CsNa2Bi (P-3m1)

The starting structure is a guess, made by putting other elements into another crystal's structure, and relaxing or resizing it with learned potentials.

Method
HSE06: hybrid DFT (our DFT code), gave the structure
r2SCAN: meta-GGA DFT (our DFT code), relaxed for itself
r2SCAN+SOC: meta-GGA DFT (our DFT code), at the HSE06 geometry
PET-OMAD-S: machine-learned potential, relaxed for itself

Computing times, on virtual CPUs of a shared AMD EPYC server
Method | k-points | One run
HSE06 (our DFT code) | 8×8×4 | 48 s on 12 CPUs
HSE06 (VASP) | 3×3×2 | not given
r2SCAN (our DFT code) | 8×8×4 | 55 s on 1 CPU
r2SCAN+SOC (our DFT code) | 8×8×4 | 69 s on 2 CPUs
TASK (VASP) | 8×8×4 | not given
sX-LDA (VASP) | 3×3×2 | not given
PET-OMAD-S | n/a | under 1 s on 1 CPU
One run is the wall time to compute the 8-atom cell from scratch, at fixed geometry with those k-points, plus any analysis of its bands, orbitals and charges, which differs between methods. Semilocal runs correct the energies, forces and stresses of HSE06 (VASP) and sX-LDA (VASP) for a coarse k-mesh, and a single run's time leaves them out.

The density of states is a broadened average over interpolated bands, and can be 20% or more from the value at the Fermi level itself.

Structure
The crystal is trigonal, P-3m1 (No. 164), with a = 5.607 Å, c = 11.751 Å. Its sites are Na 2c (0, 0, 0.3255), 2d (1/3, 2/3, 0.4323); Cs 2d (1/3, 2/3, 0.1124); Bi 2d (2/3, 1/3, 0.2945).

Properties
Property | Method and value
Band gap (eV) | HSE06 gives 0.37, r2SCAN gives 0.37, r2SCAN+SOC gives 0.00
Formation energy (eV/atom) | HSE06 gives −0.442, r2SCAN gives −0.507, PET-OMAD-S gives −0.400
Volume per atom (Å³) | HSE06 gives 40.00, r2SCAN gives 39.39, PET-OMAD-S gives 38.12
Bulk modulus (GPa) | PET-OMAD-S gives 12
Density of states at E_F (states/eV per atom) | r2SCAN+SOC gives 0.06
Shear modulus (GPa) | PET-OMAD-S gives 8
Debye temperature from elasticity (K) | PET-OMAD-S gives 131
Highest phonon at Γ (cm⁻¹) | PET-OMAD-S gives 159

In HSE06 the gap is indirect; the valence edge is mainly Bi p; the conduction edge is mainly Bi s and Na s. TASK in the program VASP disagrees on the band gap, giving 1.64 eV.

Stability
At 0 K, PBEsol in our DFT code finds no imaginary vibration at the zone centre.